Relaxed structures from a DFT study of one Ag atom on free-standing monolayer h-BN with a six-atom hole (one ring)

They can include metastable forms and reference structures, such as a clean host or a free molecule. Learned potentials proposed many of the starting structures, and made any amorphous part.

A slab (1 Ag, 33 B and 33 N atoms, net moment 1 μB), relaxed in r2SCAN+rVV10:
67
Lattice="14.9964 0 0 -7.4982 12.9873 0 0 0 14" pbc="T T F"
Ag 0.678 0.395 7
N 3.755 0.727 7.013
N 6.244 0.718 7.002
N 8.731 0.712 6.984
N 11.218 0.69 6.971
B 4.998 1.442 7.012
B 7.481 1.436 6.994
B 9.946 1.44 6.974
B 2.555 1.476 7.017
B 12.187 1.607 6.969
N 0.001 2.821 6.997
N 2.506 2.89 7.024
N 4.999 2.887 7.021
N 7.492 2.883 6.997
N 9.988 2.884 6.971
N 12.505 2.904 6.966
B -1.162 3.578 6.984
B 1.206 3.561 7.014
B 3.747 3.609 7.028
B 6.239 3.603 7.013
B 8.73 3.607 6.985
B 11.219 3.634 6.969
N -1.248 5.039 6.988
N 1.241 5.035 7.019
N 3.743 5.05 7.033
N 6.242 5.048 7.02
N 8.742 5.048 6.99
N 11.243 5.054 6.973
B -2.485 5.769 6.981
B 0.002 5.763 7.005
B 2.481 5.761 7.029
B 4.983 5.762 7.031
B 7.488 5.759 7.008
B 9.992 5.77 6.982
N -2.505 7.213 6.986
N -0.008 7.21 7.008
N 2.489 7.21 7.03
N 4.982 7.207 7.034
N 7.491 7.209 7.013
N 9.998 7.211 6.987
B -1.252 7.937 6.997
B 1.238 7.932 7.018
B 3.728 7.944 7.031
B 6.219 7.895 7.026
B 8.756 7.901 6.998
B -3.745 7.952 6.987
N -3.759 9.389 6.99
N -1.259 9.377 6.998
N 1.236 9.373 7.013
N 3.737 9.382 7.024
N 6.206 9.372 7.027
N 8.767 9.379 6.998
B 7.485 9.752 7.012
B -2.507 10.109 6.995
B -0.011 10.095 7.003
B 2.484 10.094 7.012
B -4.982 10.193 6.994
B 4.957 10.185 7.018
N -2.519 11.546 6.999
N -0.011 11.539 6.998
N 2.494 11.534 6.997
N -5.055 11.579 6.998
N 5.044 11.571 7.002
B 1.244 12.245 6.992
B 3.8 12.189 6.991
B -3.812 12.252 7.002
B -1.27 12.257 6.999

A slab (1 Ag, 33 B and 33 N atoms, net moment 1 μB), relaxed in r2SCAN+rVV10:
67
Lattice="14.9964 0 0 -7.4982 12.9873 0 0 0 14" pbc="T T F"
N 3.758 0.69 7
N 6.251 0.709 7.001
N 8.741 0.709 7.001
N 11.234 0.69 6.998
B 5.033 1.439 7.001
B 7.496 1.433 7.001
B 9.96 1.439 6.999
B 2.793 1.615 7
B 12.199 1.614 6.997
N -0.001 2.819 6.995
N 2.484 2.913 6.999
N 4.999 2.881 7.001
N 7.496 2.877 7.002
N 9.994 2.881 7
N 12.51 2.912 6.997
B -1.159 3.586 6.996
B 1.156 3.587 6.997
B 3.77 3.639 7
B 6.254 3.608 7.002
B 8.739 3.608 7.002
B 11.223 3.638 6.999
N -1.244 5.045 6.997
N 1.241 5.046 6.998
N 6.247 5.042 7.003
N 8.747 5.042 7.003
N 3.747 5.055 7.001
N 11.246 5.054 7
B -2.485 5.772 6.999
B -0.002 5.774 6.998
B 2.482 5.773 7
B 5 5.776 7.003
B 7.497 5.767 7.004
B 9.994 5.776 7.002
N -2.501 7.212 7
N -0.002 7.216 6.999
N 2.498 7.212 7
N 4.996 7.206 7.003
N 7.497 7.2 7.005
N 9.998 7.205 7.003
B -3.753 7.943 7.001
B -1.25 7.934 6.999
B 1.247 7.935 7
B 3.75 7.944 7.002
B 6.246 7.924 7.004
B 8.748 7.923 7.004
N -3.761 9.38 7.001
N -1.253 9.374 7
N 1.249 9.374 7
N 3.758 9.381 7.002
N 6.248 9.358 7.004
N 8.746 9.357 7.004
B 7.497 10.021 7.004
B -5.019 10.146 7.002
B -2.511 10.089 7.001
B -0.002 10.088 7
B 2.507 10.089 7.001
B 5.016 10.148 7.003
N -2.514 11.533 7.001
N -0.002 11.535 7
N 2.51 11.533 7
N -5.058 11.56 7.001
N 5.055 11.561 7.002
B -3.821 12.19 7
B -1.263 12.24 7.001
B 1.259 12.239 7
B 3.818 12.189 7
Ag 7.517 12.188 7.001

A slab (33 B and 33 N atoms), relaxed in r2SCAN+rVV10:
66
Lattice="14.9964 0 0 -7.4982 12.9873 0 0 0 14" pbc="T T F"
N 3.789 0.683 0.029
N 6.279 0.704 0.031
N 8.765 0.704 0.034
N 11.254 0.683 0.036
B 5.057 1.43 0.03
B 7.522 1.426 0.033
B 9.987 1.43 0.036
B 2.811 1.596 0.03
B 12.233 1.596 0.036
N 0.024 2.825 0.034
N 2.51 2.9 0.031
N 5.026 2.875 0.031
N 7.522 2.873 0.033
N 10.018 2.875 0.036
N 12.534 2.9 0.036
B -1.13 3.58 0.035
B 1.177 3.58 0.033
B 3.79 3.624 0.031
B 6.278 3.598 0.032
B 8.766 3.598 0.034
B 11.254 3.624 0.036
N -1.222 5.042 0.034
N 1.269 5.042 0.033
N 3.772 5.045 0.031
N 6.272 5.037 0.031
N 8.772 5.037 0.032
N 11.272 5.045 0.034
B -2.457 5.763 0.033
B 0.024 5.765 0.033
B 2.505 5.763 0.032
B 5.019 5.761 0.03
B 7.522 5.752 0.03
B 10.024 5.761 0.032
N -2.473 7.204 0.032
N 0.024 7.207 0.033
N 2.52 7.204 0.032
N 5.015 7.198 0.029
N 7.522 7.198 0.028
N 10.029 7.198 0.029
B -3.713 7.937 0.03
B -1.221 7.926 0.032
B 1.268 7.926 0.032
B 3.76 7.937 0.03
B 6.255 7.893 0.028
B 8.789 7.893 0.027
N -3.719 9.368 0.028
N -1.222 9.364 0.031
N 1.269 9.364 0.032
N 3.767 9.368 0.03
N 6.242 9.364 0.026
N 8.801 9.364 0.025
B 7.522 9.756 0.026
B -2.471 10.085 0.03
B 0.024 10.082 0.031
B 2.518 10.085 0.031
B -4.939 10.179 0.027
B 4.986 10.179 0.029
N -2.474 11.525 0.029
N 0.024 11.528 0.031
N 2.521 11.525 0.032
N -5.016 11.555 0.027
N 5.064 11.555 0.03
B -3.786 12.176 0.028
B -1.232 12.234 0.031
B 1.279 12.234 0.033
B 3.833 12.176 0.033
